Relaxed structures from a DFT study of gaseous CF3CN; name: trifluoroacetonitrile

They can include metastable forms and fragments. An ion may have rearranged or come apart. Learned potentials proposed many of the starting structures.

The neutral form of the molecule with SMILES FC(F)(F)C#N (2 C, 3 F and 1 N atoms, singlet), relaxed in ωB97X-D3(BJ):
6
pbc="F F F"
F -0.897 1.243 -0.239
C -0.458 0.009 0.006
F -0.909 -0.379 1.198
F -0.944 -0.812 -0.924
C 1.031 -0.019 -0.013
N 2.176 -0.041 -0.027

The cation of the molecule with SMILES FC(F)(F)C#N (2 C, 3 F and 1 N atoms, charge +1, doublet), relaxed in ωB97X-D3(BJ):
6
pbc="F F F"
F -0.987 1.155 -0.389
C -0.552 0.019 0.06
F -0.617 -0.072 1.368
F -1.081 -1.001 -0.543
C 1.018 -0.031 -0.183
N 2.22 -0.07 -0.313

The anion of the molecule with SMILES FC(F)(F)C#N (2 C, 3 F and 1 N atoms, charge -1, doublet), relaxed in ωB97X-D3(BJ):
6
pbc="F F F"
F -0.822 0.856 -0.82
C -0.359 -0.035 0.11
F -0.815 0.445 1.302
F -1.071 -1.176 -0.122
C 1.135 -0.305 0.146
N 1.932 0.215 -0.615

The neutral form of the molecule with SMILES [C]C(F)(F)F (2 C and 3 F atoms, doublet), relaxed in ωB97X-D3(BJ):
5
pbc="F F F"
C 1.345 0.002 -0.644
C -0.035 0.03 -0.012
F -0.333 1.171 0.619
F 0.06 -0.966 0.894
F -1.037 -0.237 -0.857

The cation of the molecule with SMILES [C]C(F)(F)F (2 C and 3 F atoms, charge +1, singlet), relaxed in ωB97X-D3(BJ):
5
pbc="F F F"
C 0.444 -0.108 -0.858
C -0.069 0.075 0.479
F -0.16 1.239 0.95
F 0.006 -0.874 1.302
F -0.22 -0.332 -1.873

The anion of the molecule with SMILES [C]C(F)(F)F (2 C and 3 F atoms, charge -1, triplet), relaxed in ωB97X-D3(BJ):
5
pbc="F F F"
C 1.343 0.077 -0.727
C 0.058 0.003 -0.032
F -0.313 1.155 0.66
F -0.04 -0.99 0.941
F -1.048 -0.245 -0.842
